Relaxed structures from a DFT study of O on N's site next to a vacancy of N in GaN (P63mc)

They can include metastable forms, forms that only their symmetry keeps from distorting, and reference structures, such as a clean host or a free molecule. Many lattices were held, and may come from another functional. Learned potentials proposed many of the starting structures, and made any amorphous part.

A supercell with the defect (78 Ga, 76 N and 1 O atoms), relaxed in r2SCAN:
155
Lattice="11.1438 -2.7574 5.1846 -1.592 -8.2721 10.3692 6.3679 -5.5148 -10.3692" pbc="T T T"
N 7.959 -6.451 -8.419
Ga 6.36 -7.357 -7.789
N 9.55 -7.354 -5.826
N 12.739 -7.36 -5.827
N 6.364 -7.344 -5.83
N 4.752 -4.605 -5.835
Ga 6.374 -9.177 -5.173
Ga 9.559 -9.187 -5.176
Ga 4.774 -6.436 -5.176
Ga 7.958 -6.437 -5.194
Ga 11.143 -6.447 -5.18
N 12.745 -9.196 -3.263
N 15.906 -9.21 -3.271
N 6.327 -3.658 -3.256
N 6.378 -9.16 -3.215
N 9.548 -9.169 -3.217
N 4.787 -6.433 -3.219
N 7.957 -6.404 -3.229
N 11.128 -6.44 -3.223
N 3.138 -3.683 -3.231
Ga 7.948 -4.545 -2.734
Ga 4.787 -10.09 -2.586
Ga 7.96 -10.105 -2.586
Ga 11.146 -10.097 -2.597
Ga 14.325 -10.112 -2.592
Ga 12.724 -7.361 -2.597
Ga 15.901 -7.376 -2.612
Ga 9.525 -7.332 -2.552
Ga 4.745 -4.595 -2.603
Ga 6.389 -7.325 -2.548
O 7.956 -4.347 -0.819
N 6.365 -12.872 -0.642
N 4.789 -10.101 -0.634
N 7.96 -10.11 -0.637
N 11.138 -10.089 -0.642
N 14.323 -10.098 -0.637
N 3.216 -7.342 -0.62
N 6.434 -7.306 -0.584
N 9.484 -7.307 -0.587
N 12.702 -7.346 -0.635
N 4.788 -4.599 -0.649
N 11.128 -4.6 -0.647
N 3.183 -1.84 -0.64
Ga 4.775 -11.951 -0.001
Ga 7.952 -11.946 0.001
Ga 11.14 -11.931 -0.002
Ga 14.329 -11.936 0.002
Ga 3.196 -9.188 0.005
Ga 6.384 -9.177 0.016
Ga 9.539 -9.177 0.012
Ga 12.73 -9.184 0.01
Ga 4.82 -6.437 0.041
Ga 11.1 -6.439 0.034
Ga 14.303 -6.439 -0.003
Ga 3.183 -3.681 -0.001
Ga 6.305 -3.608 -0.015
Ga 1.583 -0.924 -0.005
Ga 7.96 -6.287 0.223
N 6.349 -3.637 1.916
N 9.57 -3.633 1.917
N 9.549 -14.708 1.95
N 4.763 -11.974 1.953
N 7.956 -11.984 1.954
N 11.152 -11.96 1.952
N 14.334 -11.936 1.958
N 6.362 -9.26 1.956
N 9.563 -9.26 1.954
N 3.188 -9.195 1.957
N 12.737 -9.192 1.963
N 4.908 -6.47 1.992
N 11.014 -6.471 1.987
N 1.636 -6.442 1.966
N 3.201 -3.697 1.952
Ga 7.959 -4.669 2.327
Ga 6.36 -12.886 2.588
Ga 9.559 -12.876 2.588
Ga 12.745 -12.861 2.593
Ga 7.963 -10.151 2.588
Ga 4.767 -10.131 2.59
Ga 11.155 -10.125 2.602
Ga 14.336 -10.099 2.607
Ga 3.252 -7.356 2.597
Ga 12.667 -7.355 2.598
Ga 1.604 -4.6 2.602
Ga 4.803 -4.618 2.593
Ga 11.115 -4.619 2.588
Ga 3.189 -1.852 2.588
Ga 6.373 -1.822 2.592
Ga 6.588 -7.437 2.656
Ga 9.335 -7.438 2.655
N 7.96 -4.651 4.396
N 14.325 -15.63 4.54
N 6.362 -12.865 4.55
N 9.564 -12.88 4.544
N 12.749 -12.87 4.547
N 1.585 -10.113 4.547
N 4.768 -10.113 4.544
N 7.968 -10.117 4.547
N 3.186 -7.352 4.549
N 12.741 -7.359 4.549
N 4.775 -4.599 4.544
N 11.143 -4.607 4.537
N 11.163 -10.121 4.558
N 6.359 -7.376 4.608
N 9.569 -7.378 4.607
N 1.595 -4.59 4.558
Ga 6.396 -3.706 5.134
Ga 9.527 -3.705 5.127
Ga 12.735 -14.71 5.184
Ga 7.974 -11.952 5.161
Ga 11.156 -11.958 5.188
Ga 4.746 -11.949 5.156
Ga 3.179 -9.189 5.183
Ga 6.367 -9.213 5.199
Ga 9.566 -9.211 5.205
Ga 12.754 -9.195 5.196
Ga 1.596 -6.432 5.186
Ga 4.778 -6.439 5.189
Ga 7.965 -6.445 5.181
Ga 11.15 -6.444 5.19
N 12.725 -14.709 7.138
N 11.148 -11.952 7.142
N 7.978 -11.933 7.117
N 3.168 -9.185 7.136
N 6.368 -9.195 7.148
N 1.585 -6.43 7.139
N 4.768 -6.425 7.146
N 7.963 -6.43 7.14
N 11.158 -6.439 7.146
N 9.572 -9.196 7.155
Ga 9.556 -12.873 7.768
Ga 12.74 -12.87 7.778
Ga 1.577 -10.113 7.774
Ga 4.763 -10.092 7.766
Ga 7.969 -10.097 7.772
Ga 11.171 -10.112 7.782
Ga -0.008 -7.357 7.774
Ga 3.177 -7.343 7.779
Ga 6.367 -7.343 7.77
Ga 9.559 -7.347 7.773
N 4.768 -10.072 9.715
N 7.967 -10.072 9.721
N 11.146 -10.11 9.736
N 3.18 -7.34 9.731
N 6.368 -7.333 9.726
N 9.559 -7.334 9.733
Ga 11.141 -11.951 10.371
Ga 8.016 -11.882 10.356
Ga 3.17 -9.172 10.37
Ga 6.366 -9.166 10.364
Ga 9.566 -9.167 10.371
N 11.124 -11.962 12.321
N 6.371 -9.179 12.315
N 9.558 -9.17 12.323
Ga 7.961 -10.087 12.961
